Relaxed structures from a DFT study of these cases:
- an O vacancy with added NH near the interface of amorphous Al2O3 on amorphous InGaZnO4
- an O vacancy near the interface of amorphous Al2O3 on amorphous InGaZnO4

They can include metastable forms and reference structures, such as a clean host or a free molecule. Learned potentials proposed many of the starting structures, and made any amorphous part.

A periodic cell (Al52Ga20HIn20NO157Zn20, charge +4, net moment 2 μB), relaxed in r2SCAN:
271
Lattice="11 0 0 0 11 0 0 0 25.6374" pbc="T T T"
O 7.568 9.493 0.241
Ga 8.297 3.755 0.299
O 0.264 9.921 0.253
In 2.593 3.966 0.506
O 5.675 7.2 0.631
Zn 6.941 0.27 0.658
Zn 3.547 0.532 0.669
Ga 5.708 5.324 1.059
O 8.976 5.328 1.083
In 3.572 7.521 1.098
In 9.404 9.085 1.054
O 5.869 3.256 1.163
In 10.948 6.148 1.151
O 1.389 7.722 1.152
O 3.856 5.386 1.382
O 3.127 2.202 1.647
O 9.105 2.655 1.583
Zn 0.004 2.913 1.625
O 3.333 9.835 1.639
O 0.449 0.988 1.751
Zn 1.455 9.643 1.838
O 0.938 4.493 2.192
O 5.831 0.29 2.367
Ga 5.755 2.13 2.538
O 8.803 10.607 2.476
O 9.642 7.551 2.557
O 6.416 5.608 2.855
Zn 8.458 5.825 2.921
Ga 10.377 0.33 3.059
O 4.316 7.734 3.118
Ga 2.849 2.024 3.43
Zn 8.831 2.907 3.456
O 0.394 9.749 3.511
In 4.291 9.912 3.507
O 7.132 2.144 3.787
O 1.05 6.748 3.777
O 4.59 2.732 3.884
Zn 4.962 4.746 3.882
Ga 1.345 4.904 3.966
Ga 10.723 8.008 3.992
In 7.382 10.946 4.082
O 9.38 4.551 4.243
O 2.964 0.411 4.274
Zn 2.872 7.167 4.274
In 6.062 7.364 4.287
O 1.674 3.035 4.374
O 10.099 1.476 4.48
O 3.218 5.236 4.593
O 6.019 9.439 4.554
O 7.95 6.927 5.018
Zn 1.605 10.202 4.998
O 2.966 8.86 5.182
Ga 5.784 2.481 5.415
O 6.176 4.299 5.493
O 8.691 10.055 5.529
Zn 0.102 2.963 5.592
O 10.683 8.179 5.82
O 6.711 1.003 5.922
O 0.843 4.881 5.908
In 8.296 5.006 5.921
O 5.153 6.877 6.175
In 2.796 3.998 6.306
In 9.789 0.531 6.429
O 4.213 2.342 6.589
In 8.668 8.227 6.601
Zn 0.295 6.521 6.685
O 0.863 10.76 6.728
In 3.894 8.275 6.947
Zn 2.777 0.889 7.001
O 9.771 2.602 7.039
O 1.548 2.482 7.137
Zn 5.721 5.358 7.253
O 9.409 6.299 7.376
O 4.281 10.361 7.367
In 6.432 10.773 7.492
O 1.769 7.628 7.613
O 7.44 4.394 7.766
Ga 0.834 9.248 7.8
O 7.087 8.832 7.918
O 4.019 4.532 8.009
O 8.465 0.404 8.118
In 8.083 2.518 8.462
Ga 4.434 2.578 8.497
O 6.088 1.723 8.642
O 10.168 9.072 8.628
In 0.252 3.005 8.694
Zn 8.563 5.484 8.981
O 3.312 1.107 9.098
O 4.184 8.266 9.103
Ga 3.906 10.199 9.241
O 1.972 9.724 9.311
O 5.947 6.015 9.368
O 9.459 3.797 9.62
Zn 2.238 7.603 9.568
O 10.905 1.206 9.716
In 6.301 8.046 9.675
Ga 4.384 5.183 9.772
O 1.688 3.869 9.946
In 9.365 10.886 9.932
Zn 1.606 0.466 10.057
Ga 10.066 7.936 10.111
O 8.42 7.064 10.176
O 5.564 10.252 10.227
O 4.485 3.378 10.277
O 0.544 6.925 10.409
Zn 6.151 1.198 10.529
O 8.073 1.469 10.597
O 3.28 6.317 10.787
Ga 2.882 2.909 11.11
O 9.803 9.379 11.314
In 1.089 5.215 11.499
In 9.266 2.832 11.596
O 2.149 1.333 11.679
Ga 4.099 7.617 11.848
Zn 7.998 6.377 11.948
O 3.374 9.359 11.884
O 5.939 7.791 11.968
O 5.183 1.325 12.184
O 10.922 3.69 12.342
Zn 4.984 10.412 12.266
O 8.19 4.569 12.354
O 2.689 4.079 12.491
O 5.399 4.899 12.696
O 10.086 1.123 12.839
Ga 0.927 1.29 13.044
Ga 9.832 9.018 13.129
O 8.358 7.808 13.236
Ga 2.231 9.203 13.349
O 0.569 8.286 13.414
Zn 3.439 5.355 13.535
O 3.364 7.279 13.493
Ga 5.94 2.076 13.6
N 5.686 4.066 13.56
O 0.801 5.618 13.653
Ga 6.644 8.318 13.714
O 7.717 2.365 13.899
O 6.183 10.107 13.907
Al 8.036 4.152 14.039
O 1.507 10.798 13.961
Al 0.198 4.022 14.112
O 1.167 2.541 14.351
Al 0.647 7.008 14.66
O 9.51 9.925 14.664
In 9.238 1.02 14.776
H 2.857 3.012 14.83
O 9.571 3.911 14.874
O 7.454 5.574 14.968
O 3.128 9.246 15.041
O 5.72 7.578 15.213
O 5.301 1.459 15.251
O 4.077 5.709 15.407
Al 3.664 7.562 15.397
Al 6.134 10.874 15.543
O 10.206 7.216 15.616
O 3.212 3.41 15.656
Al 1.99 10.453 15.709
Al 5.816 5.73 15.803
O 1.98 6.828 15.755
O 0.793 4.253 16.059
Al 8.633 6.487 16.055
O 7.737 0.317 16.152
Al 1.186 2.43 16.172
Al 2.416 5.106 16.156
Al 9.854 8.96 16.161
O 2.259 1.06 16.313
O 10.447 1.884 16.367
Al 4.683 2.688 16.418
O 8.177 8.228 16.35
O 0.513 9.655 16.374
O 5.785 4.067 16.604
Al 9.687 3.526 16.717
O 5.505 9.736 16.717
Al 6.516 8.223 16.939
O 8.014 2.778 17.231
O 8.875 5.117 17.165
O 6.624 6.363 17.339
O 3.959 7.685 17.304
Al 7.238 4.323 17.622
O 2.745 10.178 17.635
Al 7.844 1.104 17.758
O 4.286 1.976 17.93
O 2.558 5.195 17.892
Al 4.216 9.334 17.875
O 1.484 2.586 18.059
Al 1.002 9.582 18.097
Al 2.62 1.065 18.176
Al 2.756 6.884 18.387
O 10.259 3.479 18.492
O 10.166 9.082 18.473
O 6.433 0.501 18.62
O 1.377 7.94 18.558
O 9.306 0.778 18.706
Al 1.149 4.312 18.681
O 6.718 8.496 18.696
O 0.877 0.22 18.826
Al 10.843 1.788 18.781
O 0.086 5.728 18.819
Al 9.427 5.042 19.235
Al 7.186 6.784 19.162
O 7.448 4.74 19.318
O 8.929 6.833 19.297
Al 10.691 7.417 19.255
Al 5.112 1.506 19.499
O 4.539 9.341 19.639
Al 9.46 10.265 19.638
Al 6.361 9.952 19.825
O 3.342 0.879 19.874
O 3.455 6.738 19.987
O 5.935 6.381 20.347
O 5.993 2.797 20.445
O 1.858 4.248 20.361
O 0.436 1.916 20.488
O 7.984 10.168 20.501
Al 0.97 0.182 20.742
Al 6.132 4.616 20.813
Al 4.842 7.75 20.793
O 2.055 9.75 20.817
O 5.565 0.348 20.883
O 9.776 4.71 20.943
O 0.112 7.46 20.974
Al 3.749 10.453 20.974
Al 2.942 5.472 21.101
O 10.439 10.352 21.058
O 6.206 8.777 21.444
Al 1.29 3.008 21.518
O 4.368 4.554 21.635
Al 6.606 1.66 21.832
Al 0.053 5.791 21.843
Al 1.655 8.176 21.78
O 3.606 8.296 22.017
Al 7.588 9.62 22.148
O 8.27 2.35 22.25
O 1.822 6.297 22.181
O 7.183 4.864 22.297
Al 8.868 4.208 22.404
O 0.997 0.456 22.534
O 2.68 2.456 22.515
O 0.435 4.004 22.652
O 3.862 10.948 22.762
Al 4.136 3.365 22.931
Al 10.593 10.238 22.876
O 6.984 0.109 23.004
O 9.06 9.084 22.99
O 5.604 2.396 23.127
O 9.765 5.951 23.089
Al 2.46 0.852 23.321
O 0.757 8.856 23.272
O 5.02 6.467 23.535
Al 4.138 7.935 23.648
Al 6.571 5.784 23.698
Al 5.346 10.854 23.749
Al 9.269 7.471 23.774
Al 8.716 1.734 23.873
O 10.003 0.536 24.186
O 9.321 3.55 24.207
O 7.568 7.188 24.195
O 5.359 9.147 24.248
Al 0.106 3.943 24.349
O 4.066 3.499 24.693
O 2.827 8.063 24.787
O 2.142 0.519 24.975
Al 5.72 2.667 25.017
Al 1.043 8.404 25.017
O 6.693 4.63 25.082
O 5.199 0.829 25.242
O 7.504 1.968 25.175
O 1.011 5.157 25.224
O 10.267 7.668 25.236
Al 6.553 8.247 25.203
O 0.601 2.58 25.346
Al 0.441 0.75 25.507

A periodic cell (Al52Ga20HIn20NO157Zn20, charge +3, net moment 1 μB), relaxed in r2SCAN:
271
Lattice="11 0 0 0 11 0 0 0 25.6374" pbc="T T T"
O 7.579 9.495 0.248
Ga 8.283 3.74 0.324
O 0.264 9.922 0.261
In 2.584 3.955 0.521
Zn 6.915 0.263 0.634
Zn 3.548 0.522 0.66
O 5.692 7.203 0.654
Ga 5.706 5.322 1.082
O 8.991 5.304 1.09
In 10.96 6.136 1.146
In 3.577 7.517 1.091
O 1.39 7.717 1.135
In 9.41 9.078 1.086
O 5.877 3.232 1.182
O 3.853 5.388 1.361
O 3.123 2.184 1.635
O 9.076 2.627 1.605
Zn 10.976 2.889 1.639
O 3.364 9.807 1.609
O 0.439 0.973 1.771
Zn 1.486 9.637 1.828
O 0.946 4.455 2.174
O 5.851 0.263 2.341
Ga 5.814 2.091 2.555
O 9.676 7.509 2.551
O 8.858 10.545 2.561
O 6.438 5.57 2.869
Zn 8.489 5.775 2.941
Ga 10.433 0.287 3.128
O 4.368 7.71 3.105
Ga 2.888 1.983 3.421
Zn 8.868 2.827 3.502
O 0.454 9.7 3.507
In 4.362 9.88 3.471
O 1.125 6.7 3.715
O 7.165 2.065 3.828
O 4.629 2.676 3.891
Zn 5.027 4.69 3.94
Ga 1.38 4.856 3.948
Ga 10.792 7.946 3.965
O 3.003 0.349 4.216
O 9.397 4.498 4.24
In 7.474 10.908 4.182
Zn 2.938 7.115 4.271
In 6.117 7.332 4.297
O 1.698 2.981 4.359
O 6.09 9.403 4.523
O 10.124 1.407 4.557
O 3.255 5.177 4.576
O 7.996 6.881 5.048
Zn 1.678 10.131 4.988
O 3.042 8.803 5.181
Ga 5.793 2.4 5.455
O 6.214 4.215 5.523
Zn 0.121 2.896 5.6
O 8.757 10.05 5.672
O 10.747 8.096 5.774
O 0.864 4.835 5.866
In 8.346 4.954 5.942
O 6.737 0.945 5.993
O 5.171 6.783 6.145
In 2.812 3.948 6.285
In 9.878 0.469 6.646
O 4.196 2.281 6.577
Zn 0.357 6.47 6.689
In 8.771 8.177 6.66
O 0.977 10.694 6.726
Zn 2.774 0.837 7.019
In 3.969 8.215 6.95
O 1.549 2.473 7.146
O 9.76 2.578 7.064
Zn 5.759 5.303 7.272
O 9.484 6.202 7.379
O 4.349 10.286 7.379
O 1.855 7.546 7.605
In 6.504 10.708 7.582
O 7.478 4.357 7.784
Ga 0.924 9.173 7.799
O 7.093 8.724 7.9
O 4.026 4.46 8.014
O 8.484 0.339 8.302
O 10.219 8.894 8.444
Ga 4.404 2.542 8.504
In 8.073 2.476 8.492
O 6.06 1.723 8.639
In 0.252 2.999 8.707
Zn 8.608 5.43 8.994
O 3.33 1.041 9.052
O 4.227 8.181 9.107
Ga 3.941 10.11 9.237
O 10.979 1.026 9.345
O 2.016 9.641 9.332
O 5.959 5.942 9.352
Zn 2.272 7.505 9.583
O 9.491 3.761 9.679
In 6.34 7.973 9.685
Ga 4.385 5.148 9.765
Zn 1.653 0.445 9.983
O 1.635 3.896 9.997
Ga 10.084 7.896 9.99
O 8.437 7.02 10.145
O 5.588 10.22 10.209
In 9.408 0.073 10.259
O 4.425 3.357 10.332
O 0.538 6.855 10.381
Zn 6.055 1.199 10.519
O 7.956 1.602 10.593
O 3.316 6.252 10.816
Ga 2.816 2.969 11.178
O 9.842 9.29 11.206
O 2.128 1.34 11.616
In 0.924 5.167 11.565
In 9.134 2.874 11.681
Ga 4.143 7.526 11.896
O 3.43 9.275 11.895
Zn 8.143 6.47 11.99
O 5.981 7.752 11.971
O 5.166 1.276 12.207
O 10.049 0.766 12.341
Zn 5.008 10.37 12.281
O 10.986 3.374 12.374
O 8.428 4.703 12.441
O 2.513 4.07 12.625
Ga 0.786 1.205 12.851
Ga 9.886 9.112 13.047
O 8.417 7.926 13.211
Ga 2.231 9.149 13.311
O 0.564 8.266 13.388
Ga 6.042 2.094 13.527
O 3.363 7.158 13.503
O 7.935 2.259 13.646
O 5.519 5.112 13.643
Zn 3.591 5.192 13.584
O 0.25 5.584 13.567
N 6.194 3.973 13.72
Ga 6.692 8.323 13.708
O 1.555 10.796 13.833
O 6.252 10.111 13.893
Al 0.067 3.892 14.133
Al 8.033 4.227 14.092
O 0.343 2.052 14.449
Al 0.521 6.945 14.599
O 9.566 10.007 14.605
In 9.341 1.074 14.724
H 3.01 2.688 15.046
O 9.479 3.8 15.05
O 7.639 5.746 14.991
O 3.073 9.213 15.018
O 5.465 1.462 15.223
O 5.744 7.62 15.188
O 3.503 3.442 15.4
Al 3.58 7.526 15.39
Al 6.241 10.879 15.522
O 4.087 5.782 15.593
Al 5.88 5.776 15.565
O 1.903 6.708 15.613
Al 1.995 10.516 15.607
O 1.03 4.072 15.714
O 10.219 7.308 15.713
Al 2.505 5.038 16.092
Al 9.851 9.059 16.133
O 7.829 0.371 16.164
O 2.283 1.176 16.155
Al 0.984 2.329 16.181
Al 8.649 6.589 16.18
Al 4.863 2.733 16.333
O 0.501 9.801 16.339
O 8.173 8.353 16.371
O 5.887 4.151 16.481
O 10.341 1.869 16.714
O 5.511 9.776 16.685
Al 9.494 3.479 16.868
Al 6.493 8.245 16.913
O 8.879 5.156 17.252
O 6.67 6.408 17.318
O 3.865 7.764 17.281
O 7.886 2.839 17.409
Al 7.17 4.484 17.646
O 2.753 10.316 17.558
Al 7.836 1.121 17.791
O 4.342 2.07 17.849
O 2.458 5.21 17.836
Al 4.19 9.402 17.826
O 1.481 2.628 18.008
Al 0.998 9.668 18.047
Al 2.667 1.177 18.099
Al 2.699 6.903 18.34
O 10.274 3.557 18.55
O 1.365 8.023 18.509
O 10.165 9.154 18.454
O 6.406 0.504 18.604
Al 10.8 1.804 18.731
Al 1.113 4.336 18.711
O 6.651 8.527 18.687
O 0.864 0.265 18.817
O 9.241 0.824 18.818
O 0.089 5.8 18.839
Al 9.414 5.132 19.235
Al 7.16 6.848 19.181
Al 10.693 7.498 19.237
O 8.916 6.924 19.289
O 7.408 4.85 19.355
Al 5.133 1.577 19.451
O 4.49 9.405 19.612
Al 9.437 10.283 19.653
O 3.369 0.979 19.796
Al 6.326 9.986 19.811
O 3.406 6.755 19.941
O 5.994 2.855 20.432
O 1.848 4.262 20.364
O 5.894 6.447 20.367
O 0.422 1.95 20.458
O 7.955 10.135 20.494
Al 0.932 0.222 20.728
Al 6.117 4.678 20.826
Al 4.777 7.808 20.752
O 2.071 9.829 20.829
O 5.549 0.413 20.86
O 9.746 4.785 20.94
Al 3.747 10.576 20.917
O 0.113 7.526 20.96
Al 2.918 5.506 21.091
O 10.422 10.367 21.066
O 6.128 8.838 21.445
Al 1.263 3.023 21.517
O 4.347 4.595 21.639
Al 6.592 1.706 21.825
Al 0.025 5.844 21.83
Al 1.65 8.221 21.78
O 3.559 8.244 22.02
Al 7.55 9.629 22.143
O 8.263 2.377 22.25
O 1.781 6.306 22.171
O 7.176 4.894 22.311
Al 8.87 4.24 22.41
O 0.964 0.507 22.527
O 2.665 2.484 22.515
O 0.372 3.997 22.643
O 3.846 10.974 22.732
Al 4.12 3.4 22.936
Al 10.572 10.263 22.88
O 6.958 0.13 22.984
O 9.029 9.1 22.987
O 5.597 2.442 23.12
O 9.755 5.985 23.092
Al 2.439 0.87 23.313
O 0.746 8.891 23.273
O 5.004 6.452 23.596
Al 4.128 7.924 23.645
Al 6.563 5.785 23.728
Al 5.326 10.852 23.725
Al 9.251 7.496 23.785
Al 8.71 1.755 23.872
O 9.983 0.542 24.192
O 9.303 3.565 24.221
O 7.556 7.196 24.206
O 5.352 9.147 24.242
Al 0.093 3.934 24.352
O 4.052 3.498 24.701
O 2.818 8.075 24.778
O 2.132 0.52 24.967
Al 5.708 2.672 25.021
Al 1.036 8.413 25.015
O 6.684 4.627 25.106
O 5.184 0.831 25.213
O 7.492 1.966 25.169
O 1.011 5.146 25.212
O 10.26 7.68 25.238
Al 6.546 8.256 25.216
O 0.574 2.57 25.355
Al 0.433 0.745 25.522

A periodic cell (Al52Ga20HIn20NO157Zn20, charge +2), relaxed in r2SCAN:
271
Lattice="11 0 0 0 11 0 0 0 25.6374" pbc="T T T"
O 7.579 9.48 0.234
Ga 8.309 3.749 0.323
O 0.289 9.919 0.25
In 2.588 3.948 0.513
Zn 6.977 0.258 0.711
Zn 3.573 0.539 0.705
O 5.7 7.181 0.653
In 9.419 9.09 1.045
Ga 5.705 5.3 1.077
O 8.974 5.327 1.102
In 3.584 7.509 1.099
O 5.873 3.241 1.183
In 10.956 6.144 1.178
O 1.403 7.722 1.158
O 3.852 5.379 1.357
O 9.109 2.662 1.616
O 3.121 2.201 1.676
Zn 0.01 2.905 1.659
O 3.338 9.836 1.651
O 0.435 0.978 1.756
Zn 1.462 9.646 1.852
O 0.944 4.489 2.2
O 5.824 0.297 2.381
O 8.776 10.625 2.435
O 9.643 7.551 2.536
Ga 5.77 2.134 2.577
O 6.397 5.575 2.871
Zn 8.444 5.829 2.946
Ga 10.349 0.32 3.063
O 4.287 7.712 3.112
Ga 2.845 2.027 3.466
Zn 8.839 2.909 3.498
O 0.38 9.745 3.5
In 4.245 9.896 3.542
O 7.143 2.132 3.827
O 1.039 6.721 3.754
O 4.591 2.71 3.914
Zn 4.969 4.72 3.949
Ga 1.345 4.885 3.995
Ga 10.721 7.994 3.974
In 7.346 10.936 4.095
O 2.921 0.406 4.298
O 9.372 4.567 4.267
Zn 2.86 7.133 4.282
In 6.019 7.341 4.295
O 1.628 3.026 4.359
O 10.093 1.481 4.47
O 5.999 9.41 4.515
O 3.207 5.206 4.611
O 7.921 6.917 4.98
Zn 1.553 10.189 5.045
O 2.924 8.846 5.149
O 8.732 10.057 5.431
Ga 5.76 2.467 5.486
O 6.172 4.287 5.528
Zn 0.134 2.946 5.618
O 10.646 8.152 5.778
O 6.638 0.939 5.944
In 8.267 5.023 5.942
O 0.867 4.906 5.965
O 5.058 6.859 6.151
In 9.739 0.539 6.414
In 2.819 4.076 6.431
In 8.642 8.251 6.545
O 4.205 2.387 6.622
Zn 0.283 6.562 6.727
O 0.774 10.77 6.732
In 3.843 8.296 6.948
Zn 2.827 0.944 6.97
O 9.756 2.625 7.017
O 1.548 2.475 7.134
O 4.144 10.411 7.3
Zn 5.654 5.407 7.352
O 9.386 6.344 7.38
O 1.724 7.722 7.639
In 6.367 10.825 7.626
O 7.426 4.448 7.784
O 7.042 8.832 7.787
Ga 0.817 9.345 7.913
O 8.474 0.444 8.125
O 4.033 4.531 8.119
In 8.078 2.571 8.465
O 6.102 1.843 8.635
Ga 4.439 2.707 8.594
In 0.222 3.034 8.661
O 10.114 9.138 8.653
Zn 8.52 5.558 8.992
O 4.13 8.337 9.092
O 3.374 1.192 9.178
Ga 3.85 10.262 9.191
O 5.906 6.147 9.26
O 1.933 9.866 9.362
O 9.455 3.855 9.579
Zn 2.249 7.646 9.602
In 6.287 8.169 9.626
O 1.703 4.178 9.667
O 10.954 1.324 9.834
O 5.688 10.357 9.796
In 9.426 10.952 9.94
Ga 9.941 7.957 10.111
Zn 1.7 0.667 10.156
Ga 4.642 5.252 10.244
O 8.301 7.087 10.219
O 4.67 3.396 10.403
O 0.47 7.025 10.354
Zn 6.232 1.178 10.509
O 8.128 1.514 10.589
O 3.122 6.331 10.83
O 1.939 3.536 11.011
O 9.744 9.403 11.316
In 1.132 5.455 11.544
In 9.28 2.96 11.56
Ga 3.539 2.542 11.653
O 2.329 1.127 11.905
Zn 7.449 6.254 11.894
Ga 4.221 7.519 11.934
O 5.889 8.483 11.94
O 3.339 9.273 11.88
O 5.404 5.911 11.964
O 5.172 1.183 12.112
O 10.683 4.183 12.348
O 7.92 4.452 12.315
Zn 4.995 10.285 12.335
O 10.077 1.327 12.862
Ga 0.935 1.212 13.107
Ga 9.779 8.844 13.068
O 8.268 7.686 13.197
N 4.125 3.35 13.306
O 0.574 8.14 13.328
Ga 2.204 9.171 13.318
Zn 4.17 5.269 13.451
O 3.442 7.168 13.551
Ga 5.614 2.165 13.659
O 1.227 5.472 13.723
Ga 6.673 8.434 13.75
O 7.406 2.426 13.992
H 3.451 3.115 14.043
Al 7.982 4.106 14.013
O 6.213 10.196 14.027
O 1.341 10.677 14.016
Al 0.187 4.056 14.077
O 1.197 2.616 14.216
O 9.495 9.906 14.519
Al 0.773 6.904 14.615
In 9.193 1.07 14.776
O 9.538 3.877 14.797
O 7.371 5.491 14.967
O 3.084 9.201 15.024
O 5.772 7.614 15.245
O 5.208 1.462 15.373
O 10.209 7.128 15.406
Al 3.682 7.517 15.382
O 4.149 5.683 15.46
Al 6.124 10.955 15.627
Al 1.937 10.376 15.739
O 2.003 6.822 15.83
O 3.06 3.402 15.925
Al 5.83 5.737 15.929
Al 9.868 8.895 15.934
Al 8.643 6.426 15.965
Al 1.398 2.502 16.061
O 0.673 4.269 16.071
Al 2.443 5.062 16.138
O 7.783 0.291 16.181
O 2.231 0.98 16.308
O 10.544 1.886 16.285
O 8.255 8.184 16.326
O 0.443 9.571 16.414
Al 4.568 2.737 16.504
Al 9.853 3.554 16.658
O 5.794 4.052 16.708
O 5.529 9.757 16.775
Al 6.579 8.258 16.935
O 8.912 5.103 17.116
O 8.119 2.739 17.197
O 3.988 7.667 17.313
O 6.677 6.408 17.37
Al 7.325 4.234 17.611
O 2.712 10.112 17.645
Al 7.906 1.099 17.774
O 2.53 5.203 17.901
Al 4.211 9.313 17.873
O 4.275 1.908 17.992
O 1.506 2.561 18.07
Al 0.954 9.535 18.147
Al 2.603 1.024 18.179
Al 2.763 6.871 18.372
O 10.295 3.474 18.493
O 1.388 7.908 18.609
O 6.489 0.515 18.653
O 9.355 0.775 18.732
Al 1.172 4.292 18.686
O 6.808 8.521 18.703
O 10.218 9.063 18.683
O 0.897 0.197 18.849
Al 10.897 1.784 18.756
O 0.105 5.706 18.896
Al 7.228 6.787 19.143
O 7.495 4.678 19.309
Al 9.457 5.003 19.268
Al 10.702 7.397 19.328
O 8.952 6.785 19.351
Al 5.113 1.472 19.524
O 4.574 9.319 19.639
Al 9.489 10.292 19.71
Al 6.401 9.954 19.825
O 3.323 0.823 19.919
O 3.492 6.724 19.978
O 5.978 6.36 20.325
O 1.895 4.23 20.375
O 0.467 1.91 20.496
O 6 2.771 20.472
O 7.999 10.21 20.552
Al 1.01 0.184 20.761
Al 6.17 4.596 20.794
Al 4.879 7.732 20.771
O 5.573 0.32 20.903
O 2.054 9.715 20.853
O 9.8 4.664 20.982
O 0.112 7.429 21.049
Al 3.759 10.399 21
Al 2.977 5.461 21.089
O 10.455 10.402 21.129
O 6.247 8.746 21.449
Al 1.33 2.991 21.526
O 4.406 4.554 21.642
Al 6.616 1.634 21.847
Al 1.666 8.153 21.801
Al 0.087 5.751 21.87
O 3.651 8.291 22.012
O 1.869 6.282 22.19
Al 7.608 9.607 22.171
O 8.277 2.329 22.273
O 7.2 4.849 22.302
Al 8.873 4.178 22.422
O 2.727 2.447 22.523
O 1.042 0.46 22.565
O 0.492 3.99 22.677
O 3.887 10.921 22.793
Al 4.17 3.367 22.94
Al 10.628 10.244 22.91
O 6.997 0.091 23.034
O 9.081 9.072 23.017
O 5.629 2.385 23.15
O 9.797 5.917 23.124
Al 2.504 0.854 23.344
O 0.784 8.852 23.296
O 5.038 6.445 23.565
Al 4.16 7.917 23.648
Al 6.589 5.761 23.708
Al 9.294 7.451 23.781
Al 5.366 10.831 23.781
Al 8.726 1.719 23.895
O 10.025 0.537 24.211
O 9.336 3.531 24.221
O 7.591 7.162 24.204
O 5.379 9.12 24.263
Al 0.117 3.948 24.363
O 4.08 3.483 24.706
O 2.848 8.05 24.788
O 2.172 0.539 25.002
Al 5.735 2.648 25.037
Al 1.062 8.393 25.032
O 6.705 4.607 25.093
O 7.523 1.954 25.203
O 1.014 5.166 25.237
O 10.284 7.66 25.246
Al 6.572 8.219 25.214
O 5.219 0.814 25.266
O 0.618 2.59 25.369
Al 0.466 0.755 25.523
